Relaxed structures: Fm-3m LiCl(100) on R-3c InF3(10-14)

6 cells of LiCl(100) on 2 of InF3(10-14), with [001] along [1-210]; the film is strained by +0.6% and +0.0% in the plane and +0.0% along its normal. The learned potential PET-MAD placed the film on the substrate, for up to three pairs of terminations. DFT then relaxed up to 6 Å on each side of the interface, with the rest of the substrate held and the rest of the film rigid, and the same atoms of each slab alone.

The interface (48 Cl, 84 F, 28 In and 48 Li atoms), relaxed in r2SCAN+rVV10:
208
Lattice="5.0827 0 0 0 15.343 0 0 0 53.76" pbc="T T F"
F 1.116 3.408 7.102
F 3.954 7.295 7.14
F 1.116 11.08 7.102
F 3.954 14.966 7.14
In 0.065 2.79 8.607
In 5.019 6.635 8.617
In 0.065 10.462 8.607
In 5.019 14.307 8.617
F 0.828 0.858 8.736
F 4.273 4.696 8.711
F 0.828 8.529 8.736
F 4.273 12.367 8.711
F 3.441 2.084 9.525
F 1.65 5.92 9.524
F 3.441 9.755 9.525
F 1.65 13.592 9.524
F 0.933 3.143 10.461
F 4.158 6.971 10.476
F 0.933 10.815 10.461
F 4.158 14.642 10.476
In 2.567 2.33 11.429
F 3.331 4.262 11.447
In 2.513 6.166 11.432
In 2.567 10.002 11.429
F 3.331 11.933 11.447
In 2.513 13.838 11.432
F 1.75 0.426 11.453
F 1.75 8.097 11.453
F 4.245 1.588 12.374
F 0.838 5.421 12.374
F 4.245 9.259 12.374
F 0.838 13.093 12.374
F 1.673 2.641 13.287
F 3.409 6.476 13.287
F 1.673 10.312 13.287
F 3.409 14.148 13.287
In 0 1.873 14.255
F 4.277 3.791 14.255
In 0 5.709 14.255
F 0.805 7.627 14.255
In 0 9.544 14.255
F 4.277 11.462 14.255
In 0 13.38 14.255
F 0.805 15.298 14.255
F 3.409 1.105 15.223
F 1.673 4.941 15.223
F 3.409 8.777 15.223
F 1.673 12.612 15.223
F 0.868 2.172 16.122
F 4.215 6.008 16.122
F 0.868 9.844 16.122
F 4.215 13.68 16.122
In 2.541 1.405 17.09
F 3.347 3.323 17.09
In 2.541 5.24 17.09
F 1.736 7.158 17.09
In 2.541 9.076 17.09
F 3.347 10.994 17.09
In 2.541 12.912 17.09
F 1.736 14.83 17.09
F 4.215 0.637 18.058
F 0.868 4.473 18.058
F 4.215 8.308 18.058
F 0.868 12.144 18.058
F 1.673 1.704 18.957
F 3.409 5.54 18.957
F 1.673 9.376 18.957
F 3.409 13.211 18.957
In 0 0.936 19.925
F 4.277 2.854 19.925
In 0 4.772 19.925
F 0.805 6.69 19.925
In 0 8.608 19.925
F 4.277 10.526 19.925
In 0 12.444 19.925
F 0.805 14.362 19.925
F 3.409 0.169 20.893
F 1.673 4.004 20.893
F 3.409 7.84 20.893
F 1.673 11.676 20.893
F 0.877 1.253 21.774
F 4.246 5.112 21.778
F 0.873 8.894 21.774
F 4.227 12.703 21.807
F 3.388 2.354 22.737
In 2.514 11.974 22.724
F 1.752 13.89 22.682
In 2.514 0.472 22.759
In 2.651 4.283 22.768
In 2.513 8.13 22.764
F 3.31 10.057 22.758
F 1.799 6.18 22.882
F 0.824 11.13 23.609
F 4.22 7.391 23.653
F 4.212 15.142 23.712
F 1.037 3.508 23.778
F 1.59 0.722 24.615
F 3.761 4.508 24.556
F 1.491 8.538 24.558
F 3.227 12.231 24.657
F 0.72 13.34 25.234
In 4.971 11.476 25.396
F 4.087 9.646 25.465
In 4.958 7.713 25.569
In 5.051 15.224 25.622
In 0.295 3.802 25.694
F 0.673 5.84 25.897
F 4.653 1.884 26.02
F 3.125 7.254 26.292
F 3.259 14.583 26.321
F 2.176 3.439 26.398
F 0.881 11.163 27.069
Li 2.778 8.049 27.852
Cl 0.365 8.348 27.99
Li 2.641 3.697 28.128
Li 3.008 14.343 28.093
Cl 0.544 14.58 28.073
Cl 0.045 3.859 28.327
Cl 3.246 11.955 28.625
Li 0.661 11.872 28.703
Cl 2.879 1.409 28.92
Li 0.289 1.465 28.984
Cl 2.763 6.064 29.028
Li 0.269 6.173 29.016
Li 3.04 11.602 31.045
Cl 0.483 11.575 31.222
Li 2.9 1.327 31.343
Cl 2.933 9.008 31.301
Cl 0.362 1.323 31.391
Cl 0.325 6.427 31.418
Li 2.874 6.393 31.396
Cl 2.939 14.131 31.416
Cl 2.889 3.834 31.516
Li 0.389 9.024 31.519
Li 0.338 3.859 31.588
Li 0.395 14.116 31.563
Li 0.378 1.322 33.957
Cl 2.92 1.322 33.957
Cl 0.378 3.879 33.957
Li 2.92 3.879 33.957
Li 0.378 6.436 33.957
Cl 2.92 6.436 33.957
Cl 0.378 8.993 33.957
Li 2.92 8.993 33.957
Li 0.378 11.55 33.957
Cl 2.92 11.55 33.957
Cl 0.378 14.107 33.957
Li 2.92 14.107 33.957
Cl 0.378 1.322 36.498
Li 2.92 1.322 36.498
Li 0.378 3.879 36.498
Cl 2.92 3.879 36.498
Cl 0.378 6.436 36.498
Li 2.92 6.436 36.498
Li 0.378 8.993 36.498
Cl 2.92 8.993 36.498
Cl 0.378 11.55 36.498
Li 2.92 11.55 36.498
Li 0.378 14.107 36.498
Cl 2.92 14.107 36.498
Li 0.378 1.322 39.04
Cl 2.92 1.322 39.04
Cl 0.378 3.879 39.04
Li 2.92 3.879 39.04
Li 0.378 6.436 39.04
Cl 2.92 6.436 39.04
Cl 0.378 8.993 39.04
Li 2.92 8.993 39.04
Li 0.378 11.55 39.04
Cl 2.92 11.55 39.04
Cl 0.378 14.107 39.04
Li 2.92 14.107 39.04
Cl 0.378 1.322 41.581
Li 2.92 1.322 41.581
Li 0.378 3.879 41.581
Cl 2.92 3.879 41.581
Cl 0.378 6.436 41.581
Li 2.92 6.436 41.581
Li 0.378 8.993 41.581
Cl 2.92 8.993 41.581
Cl 0.378 11.55 41.581
Li 2.92 11.55 41.581
Li 0.378 14.107 41.581
Cl 2.92 14.107 41.581
Cl 2.919 1.32 44.095
Cl 0.378 3.877 44.095
Cl 2.919 6.434 44.095
Cl 0.378 8.992 44.095
Cl 2.919 11.549 44.095
Cl 0.378 14.106 44.095
Li 0.388 1.328 44.16
Li 2.929 3.885 44.16
Li 0.388 6.443 44.16
Li 2.929 9 44.16
Li 0.388 11.557 44.16
Li 2.929 14.114 44.16
Li 2.922 1.326 46.521
Li 0.381 3.883 46.521
Li 2.922 6.44 46.521
Li 0.381 8.998 46.521
Li 2.922 11.555 46.521
Li 0.381 14.112 46.521
Cl 0.381 1.321 46.696
Cl 2.922 3.878 46.696
Cl 0.381 6.436 46.696
Cl 2.922 8.993 46.696
Cl 0.381 11.55 46.696
Cl 2.922 14.107 46.696

The strained slab of Fm-3m LiCl(100) alone (48 Cl and 48 Li atoms), relaxed in r2SCAN+rVV10:
96
Lattice="5.0827 0 0 0 15.343 0 0 0 32" pbc="T T F"
Cl 2.894 1.319 7.077
Cl 0.352 3.872 7.078
Cl 2.894 6.428 7.077
Cl 0.353 8.994 7.071
Cl 2.893 11.551 7.07
Cl 0.351 14.104 7.077
Li 0.347 1.332 7.258
Li 2.891 3.88 7.261
Li 0.353 6.435 7.257
Li 2.889 9.01 7.253
Li 0.349 11.564 7.255
Li 2.89 14.11 7.259
Li 2.894 1.32 9.603
Li 0.354 3.879 9.604
Li 2.894 6.438 9.598
Li 0.352 8.992 9.593
Li 2.894 11.548 9.604
Li 0.352 14.109 9.606
Cl 0.353 1.319 9.677
Cl 2.895 3.874 9.677
Cl 0.353 6.433 9.675
Cl 2.895 8.991 9.674
Cl 0.354 11.547 9.674
Cl 2.895 14.103 9.678
Li 0.353 1.319 12.191
Cl 2.894 1.319 12.191
Cl 0.353 3.877 12.191
Li 2.894 3.877 12.191
Li 0.353 6.434 12.191
Cl 2.894 6.434 12.191
Cl 0.353 8.991 12.191
Li 2.894 8.991 12.191
Li 0.353 11.548 12.191
Cl 2.894 11.548 12.191
Cl 0.353 14.105 12.191
Li 2.894 14.105 12.191
Cl 0.353 1.319 14.733
Li 2.894 1.319 14.733
Li 0.353 3.877 14.733
Cl 2.894 3.877 14.733
Cl 0.353 6.434 14.733
Li 2.894 6.434 14.733
Li 0.353 8.991 14.733
Cl 2.894 8.991 14.733
Cl 0.353 11.548 14.733
Li 2.894 11.548 14.733
Li 0.353 14.105 14.733
Cl 2.894 14.105 14.733
Li 0.353 1.319 17.274
Cl 2.894 1.319 17.274
Cl 0.353 3.877 17.274
Li 2.894 3.877 17.274
Li 0.353 6.434 17.274
Cl 2.894 6.434 17.274
Cl 0.353 8.991 17.274
Li 2.894 8.991 17.274
Li 0.353 11.548 17.274
Cl 2.894 11.548 17.274
Cl 0.353 14.105 17.274
Li 2.894 14.105 17.274
Cl 0.353 1.319 19.816
Li 2.894 1.319 19.816
Li 0.353 3.877 19.816
Cl 2.894 3.877 19.816
Cl 0.353 6.434 19.816
Li 2.894 6.434 19.816
Li 0.353 8.991 19.816
Cl 2.894 8.991 19.816
Cl 0.353 11.548 19.816
Li 2.894 11.548 19.816
Li 0.353 14.105 19.816
Cl 2.894 14.105 19.816
Cl 2.894 1.318 22.329
Cl 0.352 3.875 22.329
Cl 2.894 6.432 22.329
Cl 0.352 8.989 22.329
Cl 2.894 11.546 22.329
Cl 0.352 14.104 22.329
Li 0.362 1.326 22.395
Li 2.903 3.883 22.395
Li 0.362 6.44 22.395
Li 2.903 8.998 22.395
Li 0.362 11.555 22.395
Li 2.903 14.112 22.395
Li 2.897 1.324 24.756
Li 0.355 3.881 24.756
Li 2.897 6.438 24.756
Li 0.355 8.995 24.756
Li 2.897 11.553 24.756
Li 0.355 14.11 24.756
Cl 0.355 1.319 24.93
Cl 2.897 3.876 24.93
Cl 0.355 6.433 24.93
Cl 2.897 8.99 24.93
Cl 0.355 11.548 24.93
Cl 2.897 14.105 24.93
